Relaxed structures: Fm-3m KH(110) on Pnma YScO3(001)

2 cells of KH(110) on 1 of YScO3(001), with [001] along [100]; the film is strained by +1.6% and −0.8% in the plane and +0.2% along its normal. The learned potential PET-MAD placed the film on the substrate, for up to three pairs of terminations. DFT then relaxed up to 6 Å on each side of the interface, with the rest of the substrate held and the rest of the film rigid, and the same atoms of each slab alone.

The interface (20 H, 20 K, 42 O, 14 Sc and 14 Y atoms), relaxed in r2SCAN+rVV10:
110
Lattice="5.7148 0 0 0 7.8883 0 0 0 50.4" pbc="T T F"
O 2.092 0.181 6.603
O 2.09 3.762 6.6
O 0.326 5.915 6.869
Y 3.076 1.974 7.34
Sc 0.224 3.983 7.384
Y 2.609 5.918 7.372
Sc 0.224 7.848 7.39
O 5.346 1.972 7.636
O 4.062 4.486 8.457
O 4.067 7.343 8.459
O 1.082 4.363 9.147
O 1.086 7.458 9.147
O 2.532 1.971 9.415
Y 5.357 5.912 9.925
Sc 2.9 3.961 10.092
Sc 2.902 7.87 10.092
Y 0.382 1.973 10.202
O 3.196 5.916 10.793
O 4.611 0.572 11.131
O 4.612 3.376 11.131
O 1.756 0.532 11.764
O 1.756 3.413 11.764
O 0.326 5.916 12.087
Y 3.221 1.972 12.687
Sc 0 0 12.789
Sc 0 3.944 12.789
Y 2.494 5.916 12.892
O 5.389 1.972 13.491
O 3.959 4.476 13.815
O 3.959 7.357 13.815
O 1.102 4.476 14.472
O 1.102 7.357 14.472
O 2.531 1.972 14.796
Y 5.351 5.916 15.395
Sc 2.857 0 15.498
Sc 2.857 3.944 15.498
Y 0.364 1.972 15.6
O 3.183 5.916 16.2
O 4.613 0.532 16.523
O 4.613 3.413 16.523
O 1.756 0.532 17.181
O 1.756 3.413 17.181
O 0.326 5.916 17.504
Y 3.221 1.972 18.104
Sc 0 0 18.206
Sc 0 3.944 18.206
Y 2.494 5.916 18.309
O 5.389 1.972 18.908
O 3.959 4.476 19.231
O 3.959 7.357 19.231
O 1.14 4.488 19.869
O 1.14 7.344 19.867
O 2.542 1.973 20.245
Y 5.337 5.917 20.79
Sc 2.847 0.001 20.926
Sc 2.848 3.944 20.925
Y 0.391 1.973 21.004
O 3.175 5.917 21.617
O 4.752 0.33 21.71
O 4.753 3.617 21.712
O 1.745 0.526 22.665
O 1.752 3.431 22.675
O 0.343 5.918 23.122
Sc 5.529 0.019 23.464
Sc 5.531 3.927 23.467
Y 2.59 5.91 23.727
Y 2.984 1.97 23.902
O 5.287 1.973 23.988
O 3.811 4.229 24.523
O 3.8 7.607 24.509
H 1.623 5.918 25.898
H 2.185 1.98 26.001
K 4.765 5.933 26.343
K 5.083 2.007 26.504
K 2.174 3.999 27.838
K 2.171 7.861 27.832
H 5.028 0.006 28.194
H 5.028 3.987 28.206
H 2.168 1.992 29.901
H 2.218 5.938 29.929
K 5.031 1.993 30.07
K 5.073 5.941 30.055
K 2.199 0.022 31.972
H 5.056 0.022 31.972
K 2.199 3.966 31.972
H 5.056 3.966 31.972
H 2.199 1.994 33.965
K 5.056 1.994 33.965
H 2.199 5.938 33.965
K 5.056 5.938 33.965
K 2.199 0.022 35.957
H 5.056 0.022 35.957
K 2.199 3.966 35.957
H 5.056 3.966 35.957
H 2.199 1.994 37.95
K 5.056 1.994 37.95
H 2.199 5.938 37.95
K 5.056 5.938 37.95
K 2.196 0.024 39.92
H 5.053 0.024 39.877
K 2.196 3.968 39.92
H 5.053 3.968 39.877
K 5.058 2 41.909
K 5.058 5.944 41.909
H 2.196 1.996 41.97
H 2.196 5.94 41.97
H 5.056 0.033 43.728
H 5.056 3.977 43.728
K 2.201 0.021 43.828
K 2.201 3.965 43.828

The strained slab of Fm-3m KH(110) alone (20 H and 20 K atoms), relaxed in r2SCAN+rVV10:
40
Lattice="5.7148 0 0 0 7.8883 0 0 0 32" pbc="T T F"
K 5.067 1.998 7.132
K 5.06 5.942 7.135
H 2.203 2.001 7.228
H 2.199 5.951 7.232
K 2.21 0.031 9.047
H 5.056 0.025 8.987
K 2.207 3.973 9.048
H 5.057 3.968 8.998
K 5.062 1.997 11.046
K 5.063 5.944 11.043
H 2.2 1.988 11.086
H 2.205 5.937 11.085
K 2.207 0.024 13.012
H 5.064 0.024 13.012
K 2.207 3.969 13.012
H 5.064 3.969 13.012
H 2.207 1.997 15.005
K 5.064 1.997 15.005
H 2.207 5.941 15.005
K 5.064 5.941 15.005
K 2.207 0.024 16.997
H 5.064 0.024 16.997
K 2.207 3.969 16.997
H 5.064 3.969 16.997
H 2.207 1.997 18.99
K 5.064 1.997 18.99
H 2.207 5.941 18.99
K 5.064 5.941 18.99
H 5.062 0.026 20.917
H 5.062 3.97 20.917
K 2.204 0.026 20.96
K 2.204 3.971 20.96
K 5.066 2.002 22.949
K 5.066 5.947 22.949
H 2.204 1.998 23.01
H 2.204 5.942 23.01
H 5.064 0.035 24.768
H 5.064 3.979 24.768
K 2.209 0.023 24.868
K 2.209 3.967 24.868
